Relaxed structures: Fd-3m HfW2(111) on R-3m CsICl2(01-12)

4 cells of HfW2(111) on 3 of CsICl2(01-12), with [10-1] along [01-1-1]; the film is strained by +1.8% and +1.1% in the plane and −0.8% along its normal. The learned potential PET-MAD placed the film on the substrate, for up to three pairs of terminations. DFT then relaxed up to 6 Å on each side of the interface, with the rest of the substrate held and the rest of the film rigid, and the same atoms of each slab alone.

The interface (30 Cl, 15 Cs, 24 Hf, 15 I and 48 W atoms), relaxed in r2SCAN+rVV10:
132
Lattice="5.4435 0 0 0 18.7087 0 0 0 46.08" pbc="T T F"
Cl 1.218 3.114 6.562
Cl 1.218 9.35 6.562
Cl 1.218 15.586 6.562
I 4.774 3.12 8.227
I 4.774 9.356 8.227
I 4.774 15.592 8.227
Cs 2.05 0.005 8.395
Cs 2.05 6.242 8.395
Cs 2.05 12.478 8.395
Cl 2.854 3.122 9.978
Cl 2.854 9.359 9.978
Cl 2.854 15.595 9.978
Cl 4.806 0.005 10.69
Cl 4.806 6.242 10.69
Cl 4.806 12.478 10.69
I 2.892 0 12.391
Cs 0.171 3.118 12.391
I 2.892 6.236 12.391
Cs 0.171 9.354 12.391
I 2.892 12.473 12.391
Cs 0.171 15.591 12.391
Cl 0.978 0 14.079
Cl 0.978 6.236 14.079
Cl 0.978 12.473 14.079
Cl 2.935 3.118 14.754
Cl 2.935 9.354 14.754
Cl 2.935 15.591 14.754
Cs 3.743 0 16.442
I 1.021 3.118 16.442
Cs 3.743 6.236 16.442
I 1.021 9.354 16.442
Cs 3.743 12.473 16.442
I 1.021 15.591 16.442
Cl 4.551 3.118 18.13
Cl 4.551 9.354 18.13
Cl 4.551 15.591 18.13
Cl 1.063 0 18.805
Cl 1.063 6.236 18.805
Cl 1.063 12.473 18.805
I 4.593 0 20.492
Cs 1.871 3.118 20.492
I 4.593 6.236 20.492
Cs 1.871 9.354 20.492
I 4.593 12.473 20.492
Cs 1.871 15.591 20.492
Cl 2.642 6.218 22.159
Cl 2.681 12.519 22.178
Cl 2.696 18.676 22.201
Cl 5.04 3.116 23.144
Cl 4.858 9.282 23.181
Cl 0.221 15.554 23.54
Cs 5.372 6.213 24.117
Cs 0.02 12.331 24.116
Cs 0.049 0.045 24.155
I 2.438 4.162 26.146
I 2.805 14.047 26.249
I 2.925 7.92 26.628
Cl 5.161 2.208 27.147
Cl 0.504 10.402 27.083
Cl 5.234 16.663 27.12
Hf 1.163 5.485 28.376
Hf 1.084 14.761 28.405
Hf 3.66 0.703 28.505
Hf 3.842 10.085 28.459
W 3.854 3.872 28.72
W 1.098 8.478 28.724
W 3.818 13.171 28.845
W 1.152 17.86 28.839
Hf 1.074 2.256 29.444
Hf 3.864 6.969 29.392
Hf 1.06 11.642 29.425
Hf 3.754 16.346 29.427
W 3.8 2.303 30.925
W 2.476 4.625 30.903
W 5.187 4.628 30.889
W 1.113 6.972 30.911
W 2.442 9.293 30.908
W 5.174 9.3 30.935
W 3.804 11.643 30.948
W 2.436 13.97 30.917
W 5.153 13.98 30.927
W 1.075 16.32 30.947
W 5.16 18.663 30.933
W 2.431 18.659 30.982
Hf 3.814 6.957 32.54
Hf 1.081 2.294 32.551
Hf 1.078 11.641 32.552
Hf 3.796 16.316 32.557
W 3.812 0.733 33.091
W 1.092 5.401 33.074
W 3.799 10.074 33.084
W 1.079 14.757 33.08
Hf 3.805 3.844 33.617
Hf 1.083 8.521 33.617
Hf 3.805 13.199 33.617
Hf 1.083 17.876 33.617
W 2.446 1.503 35.247
W 5.165 1.503 35.248
W 1.083 3.843 35.246
W 2.443 6.18 35.248
W 5.167 6.18 35.247
W 3.805 8.52 35.246
W 2.446 10.857 35.247
W 5.165 10.857 35.248
W 1.083 13.198 35.246
W 2.443 15.534 35.248
W 5.167 15.534 35.247
W 3.805 17.875 35.246
Hf 3.805 3.841 36.894
Hf 1.083 8.518 36.894
Hf 3.805 13.195 36.894
Hf 1.083 17.872 36.894
W 1.085 2.28 37.395
W 3.807 6.958 37.395
W 1.085 11.635 37.395
W 3.807 16.312 37.395
Hf 3.806 0.722 38.022
Hf 1.084 5.399 38.022
Hf 3.806 10.076 38.022
Hf 1.084 14.753 38.022
W 1.081 0.686 39.474
W 2.476 3.07 39.471
W 5.135 3.072 39.467
W 3.803 5.363 39.474
W 2.414 7.749 39.467
W 5.198 7.748 39.471
W 1.081 10.041 39.474
W 2.476 12.425 39.471
W 5.135 12.426 39.467
W 3.803 14.718 39.474
W 2.414 17.103 39.467
W 5.198 17.102 39.471

The strained slab of Fd-3m HfW2(111) alone (24 Hf and 48 W atoms), relaxed in r2SCAN+rVV10:
72
Lattice="5.4435 0 0 0 18.7087 0 0 0 25.6" pbc="T T F"
Hf 3.806 0.704 7.261
Hf 1.083 5.381 7.261
Hf 3.804 10.058 7.26
Hf 1.083 14.736 7.261
W 3.805 3.837 7.714
W 1.082 8.515 7.714
W 3.804 13.191 7.714
W 1.084 17.869 7.714
Hf 1.083 2.268 8.257
Hf 3.806 6.945 8.257
Hf 1.084 11.623 8.257
Hf 3.806 16.3 8.257
W 3.805 2.266 9.785
W 2.443 4.606 9.782
W 5.168 4.606 9.783
W 1.084 6.943 9.785
W 2.446 9.283 9.782
W 5.165 9.283 9.782
W 3.805 11.62 9.785
W 2.443 13.96 9.782
W 5.168 13.96 9.783
W 1.083 16.297 9.785
W 2.446 18.637 9.782
W 5.165 18.637 9.783
Hf 1.083 2.264 11.41
Hf 3.805 6.941 11.41
Hf 1.083 11.618 11.41
Hf 3.805 16.296 11.41
W 3.805 0.704 11.931
W 1.084 5.381 11.932
W 3.805 10.059 11.931
W 1.084 14.736 11.931
Hf 3.805 3.823 12.467
Hf 1.083 8.5 12.467
Hf 3.805 13.177 12.467
Hf 1.083 17.854 12.467
W 2.446 1.482 14.097
W 5.165 1.482 14.098
W 1.083 3.822 14.096
W 2.443 6.159 14.098
W 5.168 6.159 14.097
W 3.805 8.499 14.096
W 2.446 10.836 14.097
W 5.165 10.836 14.098
W 1.083 13.176 14.096
W 2.443 15.513 14.098
W 5.168 15.513 14.097
W 3.805 17.853 14.096
Hf 3.805 3.819 15.744
Hf 1.083 8.496 15.744
Hf 3.805 13.174 15.744
Hf 1.083 17.851 15.744
W 1.085 2.259 16.246
W 3.807 6.936 16.246
W 1.085 11.613 16.246
W 3.807 16.291 16.246
Hf 3.806 0.7 16.872
Hf 1.084 5.377 16.872
Hf 3.806 10.055 16.872
Hf 1.084 14.732 16.872
W 1.081 0.665 18.325
W 2.477 3.049 18.322
W 5.136 3.05 18.317
W 3.803 5.342 18.325
W 2.414 7.728 18.317
W 5.198 7.726 18.322
W 1.081 10.019 18.325
W 2.477 12.403 18.322
W 5.136 12.405 18.317
W 3.803 14.696 18.325
W 2.414 17.082 18.317
W 5.198 17.081 18.322

The interface (30 Cl, 15 Cs, 24 Hf, 15 I and 48 W atoms), relaxed in r2SCAN+rVV10:
132
Lattice="5.4435 0 0 0 18.7087 0 0 0 48" pbc="T T F"
Cl 1.218 3.114 7.271
Cl 1.218 9.35 7.271
Cl 1.218 15.586 7.271
I 4.774 3.12 8.936
I 4.774 9.356 8.936
I 4.774 15.592 8.936
Cs 2.05 0.005 9.104
Cs 2.05 6.242 9.104
Cs 2.05 12.478 9.104
Cl 2.854 3.122 10.687
Cl 2.854 9.359 10.687
Cl 2.854 15.595 10.687
Cl 4.806 0.005 11.399
Cl 4.806 6.242 11.399
Cl 4.806 12.478 11.399
I 2.892 0 13.1
Cs 0.171 3.118 13.1
I 2.892 6.236 13.1
Cs 0.171 9.354 13.1
I 2.892 12.473 13.1
Cs 0.171 15.591 13.1
Cl 0.978 0 14.788
Cl 0.978 6.236 14.788
Cl 0.978 12.473 14.788
Cl 2.935 3.118 15.463
Cl 2.935 9.354 15.463
Cl 2.935 15.591 15.463
Cs 3.743 0 17.151
I 1.021 3.118 17.151
Cs 3.743 6.236 17.151
I 1.021 9.354 17.151
Cs 3.743 12.473 17.151
I 1.021 15.591 17.151
Cl 4.551 3.118 18.838
Cl 4.551 9.354 18.838
Cl 4.551 15.591 18.838
Cl 1.063 0 19.513
Cl 1.063 6.236 19.513
Cl 1.063 12.473 19.513
I 4.593 0 21.201
Cs 1.871 3.118 21.201
I 4.593 6.236 21.201
Cs 1.871 9.354 21.201
I 4.593 12.473 21.201
Cs 1.871 15.591 21.201
Cl 2.683 0.092 22.888
Cl 2.691 6.254 22.916
Cl 2.68 12.376 22.88
Cl 4.665 15.624 23.467
Cl 0.473 3.047 24.481
Cl 0.392 9.492 24.492
Cs 0.014 12.779 24.763
Cs 0.014 18.456 24.86
Cs 5.423 6.271 24.992
I 2.741 8.902 27.193
I 2.732 13.813 27.2
I 2.719 4.613 27.258
Cl 0.011 15.855 27.697
Cl 0.006 1.55 27.818
Cl 0.015 11.104 27.798
W 1.366 14.75 29.496
W 4.098 14.751 29.495
W 1.321 5.355 29.581
W 4.138 5.355 29.576
W 4.001 10.05 29.552
W 1.468 10.051 29.553
W 1.46 0.674 29.67
W 4 0.675 29.672
W 0.007 3.166 29.715
W 2.732 7.721 29.708
W 0.009 12.558 29.749
W 2.729 17.138 29.738
Hf 0.009 7.748 31.103
Hf 2.732 12.403 31.129
Hf 2.73 3.054 31.182
Hf 0.008 17.118 31.181
W 0.008 1.51 31.717
W 2.73 6.145 31.733
W 0.011 10.851 31.685
W 2.731 15.516 31.71
Hf 2.731 9.287 32.234
Hf 0.008 4.632 32.295
Hf 0.009 14 32.273
Hf 2.73 18.644 32.309
W 1.367 2.281 33.896
W 4.093 2.281 33.896
W 2.73 4.615 33.89
W 1.367 6.96 33.887
W 4.094 6.96 33.887
W 0.009 9.293 33.864
W 1.371 11.629 33.878
W 4.092 11.629 33.878
W 2.731 13.96 33.861
W 1.367 16.306 33.89
W 4.094 16.306 33.89
W 0.009 18.645 33.887
Hf 0.008 4.613 35.506
Hf 2.73 9.29 35.506
Hf 0.008 13.968 35.506
Hf 2.73 18.645 35.506
W 2.731 3.053 36.052
W 0.009 7.73 36.052
W 2.731 12.408 36.052
W 0.009 17.085 36.052
Hf 0.01 1.495 36.586
Hf 2.732 6.173 36.586
Hf 0.01 10.85 36.586
Hf 2.732 15.527 36.586
W 2.732 1.493 38.211
W 1.372 3.833 38.215
W 4.093 3.833 38.213
W 0.011 6.17 38.211
W 1.371 8.51 38.213
W 4.093 8.511 38.215
W 2.732 10.848 38.211
W 1.372 13.188 38.215
W 4.093 13.187 38.213
W 0.011 15.525 38.211
W 1.371 17.865 38.213
W 4.093 17.865 38.215
Hf 0.015 1.495 39.787
Hf 2.736 6.172 39.787
Hf 0.015 10.849 39.787
Hf 2.736 15.527 39.787
W 0.015 4.607 40.289
W 2.737 9.284 40.289
W 0.015 13.961 40.289
W 2.737 18.638 40.289
Hf 2.732 3.051 40.701
Hf 0.011 7.728 40.701
Hf 2.732 12.405 40.701
Hf 0.011 17.082 40.701

The strained slab of Fd-3m HfW2(111) alone (24 Hf and 48 W atoms), relaxed in r2SCAN+rVV10:
72
Lattice="5.4435 0 0 0 18.7087 0 0 0 25.6" pbc="T T F"
W 1.409 0.699 7.295
W 4.042 0.696 7.295
W 0.002 3.107 7.279
W 1.321 5.374 7.295
W 4.131 5.376 7.295
W 2.723 7.784 7.278
W 1.409 10.053 7.295
W 4.042 10.051 7.295
W 0.002 12.461 7.278
W 1.321 14.728 7.295
W 4.13 14.73 7.295
W 2.723 17.138 7.278
Hf 2.725 3.061 8.737
Hf 0.003 7.739 8.738
Hf 2.725 12.416 8.738
Hf 0.003 17.093 8.738
W 0.003 1.504 9.344
W 2.725 6.182 9.344
W 0.003 10.859 9.344
W 2.725 15.536 9.344
Hf 0.003 4.616 9.892
Hf 2.725 9.293 9.892
Hf 0.003 13.97 9.892
Hf 2.725 18.647 9.892
W 1.369 2.281 11.505
W 4.082 2.281 11.504
W 2.725 4.614 11.507
W 1.36 6.958 11.504
W 4.09 6.958 11.505
W 0.003 9.291 11.507
W 1.369 11.635 11.505
W 4.082 11.635 11.504
W 2.725 13.968 11.507
W 1.36 16.312 11.504
W 4.09 16.312 11.505
W 0.003 18.645 11.507
Hf 0.003 4.616 13.129
Hf 2.724 9.293 13.129
Hf 0.003 13.97 13.129
Hf 2.724 18.648 13.129
W 2.725 3.056 13.675
W 0.003 7.733 13.675
W 2.725 12.41 13.675
W 0.003 17.087 13.675
Hf 0.004 1.498 14.209
Hf 2.726 6.175 14.209
Hf 0.004 10.853 14.209
Hf 2.726 15.53 14.209
W 2.727 1.496 15.834
W 1.366 3.836 15.838
W 4.087 3.836 15.836
W 0.005 6.173 15.834
W 1.365 8.513 15.836
W 4.088 8.514 15.838
W 2.727 10.85 15.834
W 1.366 13.191 15.838
W 4.087 13.19 15.836
W 0.005 15.528 15.834
W 1.365 17.867 15.836
W 4.088 17.868 15.838
Hf 0.009 1.498 17.41
Hf 2.731 6.175 17.41
Hf 0.009 10.852 17.41
Hf 2.731 15.529 17.41
W 0.009 4.609 17.912
W 2.731 9.287 17.912
W 0.009 13.964 17.912
W 2.731 18.641 17.912
Hf 2.726 3.054 18.323
Hf 0.005 7.731 18.323
Hf 2.726 12.408 18.323
Hf 0.005 17.085 18.323

The interface (30 Cl, 15 Cs, 24 Hf, 15 I and 48 W atoms), relaxed in r2SCAN+rVV10:
132
Lattice="5.4435 0 0 0 18.7087 0 0 0 48" pbc="T T F"
Cl 1.218 3.114 6.732
Cl 1.218 9.35 6.732
Cl 1.218 15.586 6.732
I 4.774 3.12 8.398
I 4.774 9.356 8.398
I 4.774 15.592 8.398
Cs 2.05 0.005 8.565
Cs 2.05 6.242 8.565
Cs 2.05 12.478 8.565
Cl 2.854 3.122 10.148
Cl 2.854 9.359 10.148
Cl 2.854 15.595 10.148
Cl 4.806 0.005 10.86
Cl 4.806 6.242 10.86
Cl 4.806 12.478 10.86
I 2.892 0 12.561
Cs 0.171 3.118 12.561
I 2.892 6.236 12.561
Cs 0.171 9.354 12.561
I 2.892 12.473 12.561
Cs 0.171 15.591 12.561
Cl 0.978 0 14.249
Cl 0.978 6.236 14.249
Cl 0.978 12.473 14.249
Cl 2.935 3.118 14.924
Cl 2.935 9.354 14.924
Cl 2.935 15.591 14.924
Cs 3.743 0 16.612
I 1.021 3.118 16.612
Cs 3.743 6.236 16.612
I 1.021 9.354 16.612
Cs 3.743 12.473 16.612
I 1.021 15.591 16.612
Cl 4.551 3.118 18.3
Cl 4.551 9.354 18.3
Cl 4.551 15.591 18.3
Cl 1.063 0 18.975
Cl 1.063 6.236 18.975
Cl 1.063 12.473 18.975
I 4.593 0 20.663
Cs 1.871 3.118 20.663
I 4.593 6.236 20.663
Cs 1.871 9.354 20.663
I 4.593 12.473 20.663
Cs 1.871 15.591 20.663
Cl 2.655 12.512 22.318
Cl 2.668 0.019 22.358
Cl 2.696 6.175 22.363
Cl 4.794 9.374 23.068
Cl 5.187 15.587 23.37
Cl 0.112 3.178 23.632
Cs 5.414 12.383 24.276
Cs 5.395 18.705 24.341
Cs 0.049 6.438 24.368
I 1.86 9.799 26.436
I 2.817 14.079 26.435
I 2.885 4.526 26.537
Cl 4.681 1.303 28.156
Cl 4.499 8.338 28.399
Cl 0.141 15.369 28.392
Hf 1.066 9.65 29.062
Hf 3.6 14.073 29.067
Hf 1.103 0.121 29.217
Hf 3.527 4.822 29.169
W 4.996 2.54 30.529
W 5.066 7.14 30.523
W 3.698 9.576 30.538
W 1.012 14.217 30.537
W 5.127 16.566 30.541
W 3.696 0.187 30.571
W 0.891 4.873 30.628
W 5.043 11.839 30.583
W 2.338 2.487 30.672
W 2.245 7.166 30.687
W 2.364 11.834 30.651
W 2.365 16.525 30.665
Hf 0.982 0.173 32.223
Hf 3.686 4.835 32.242
Hf 0.961 9.513 32.197
Hf 3.714 14.205 32.194
W 0.959 3.283 32.732
W 3.692 7.968 32.709
W 0.97 12.643 32.731
W 3.712 17.322 32.729
Hf 3.701 1.719 33.276
Hf 0.962 6.399 33.297
Hf 3.69 11.07 33.289
Hf 0.984 15.755 33.268
W 0.972 1.722 34.894
W 2.333 4.061 34.896
W 5.055 4.061 34.895
W 3.694 6.399 34.894
W 2.333 8.738 34.895
W 5.055 8.738 34.896
W 0.972 11.077 34.894
W 2.333 13.415 34.896
W 5.055 13.415 34.895
W 3.694 15.754 34.894
W 2.333 18.093 34.895
W 5.055 18.092 34.896
Hf 3.695 1.721 36.541
Hf 0.973 6.398 36.541
Hf 3.695 11.075 36.541
Hf 0.973 15.752 36.541
W 0.975 0.159 37.056
W 3.696 4.836 37.056
W 0.975 9.514 37.056
W 3.696 14.191 37.056
Hf 0.976 3.279 37.597
Hf 3.697 7.956 37.597
Hf 0.976 12.633 37.597
Hf 3.697 17.311 37.597
W 2.328 0.937 39.249
W 5.068 0.936 39.249
W 2.346 5.613 39.249
W 5.05 5.614 39.249
W 2.328 10.292 39.249
W 5.068 10.291 39.249
W 2.346 14.968 39.249
W 5.05 14.969 39.249
W 3.698 3.289 39.252
W 0.976 7.966 39.252
W 3.698 12.643 39.252
W 0.976 17.32 39.252
Hf 0.977 3.286 40.688
Hf 3.698 7.964 40.688
Hf 0.977 12.641 40.688
Hf 3.698 17.318 40.688
W 3.699 1.715 41.21
W 0.977 6.392 41.21
W 3.699 11.069 41.21
W 0.977 15.746 41.21

The strained slab of Fd-3m HfW2(111) alone (24 Hf and 48 W atoms), relaxed in r2SCAN+rVV10:
72
Lattice="5.4435 0 0 0 18.7087 0 0 0 25.6" pbc="T T F"
Hf 0.984 0.184 6.802
Hf 3.706 4.862 6.802
Hf 0.984 9.539 6.802
Hf 3.706 14.216 6.802
W 5.035 2.512 8.15
W 2.313 7.189 8.15
W 5.035 11.866 8.15
W 2.313 16.543 8.15
W 3.706 0.222 8.153
W 2.376 2.512 8.15
W 0.984 4.899 8.153
W 5.098 7.189 8.15
W 3.705 9.576 8.153
W 2.376 11.866 8.15
W 0.984 14.253 8.153
W 5.098 16.543 8.15
Hf 0.984 0.188 9.79
Hf 3.705 4.865 9.79
Hf 0.984 9.542 9.79
Hf 3.705 14.219 9.79
W 0.984 3.31 10.292
W 3.705 7.987 10.292
W 0.984 12.664 10.292
W 3.705 17.341 10.292
Hf 3.705 1.747 10.847
Hf 0.984 6.424 10.847
Hf 3.705 11.101 10.847
Hf 0.984 15.779 10.847
W 0.983 1.745 12.458
W 2.345 4.083 12.46
W 5.067 4.084 12.459
W 3.705 6.422 12.458
W 2.345 8.761 12.459
W 5.067 8.76 12.46
W 0.983 11.099 12.458
W 2.345 13.437 12.46
W 5.067 13.438 12.459
W 3.705 15.777 12.458
W 2.345 18.115 12.459
W 5.067 18.115 12.46
Hf 3.707 1.743 14.104
Hf 0.985 6.42 14.104
Hf 3.707 11.098 14.104
Hf 0.985 15.775 14.104
W 0.986 0.182 14.62
W 3.708 4.859 14.62
W 0.986 9.536 14.62
W 3.708 14.213 14.62
Hf 0.987 3.302 15.161
Hf 3.709 7.979 15.161
Hf 0.987 12.656 15.161
Hf 3.709 17.333 15.161
W 2.339 0.96 16.812
W 5.079 0.959 16.813
W 3.709 3.311 16.815
W 2.358 5.636 16.813
W 5.061 5.637 16.812
W 0.988 7.989 16.815
W 2.339 10.314 16.812
W 5.079 10.313 16.813
W 3.709 12.666 16.815
W 2.358 14.99 16.813
W 5.061 14.991 16.812
W 0.988 17.343 16.815
Hf 0.988 3.309 18.251
Hf 3.71 7.986 18.251
Hf 0.988 12.663 18.251
Hf 3.71 17.34 18.251
W 3.71 1.737 18.773
W 0.988 6.415 18.773
W 3.71 11.092 18.773
W 0.988 15.769 18.773
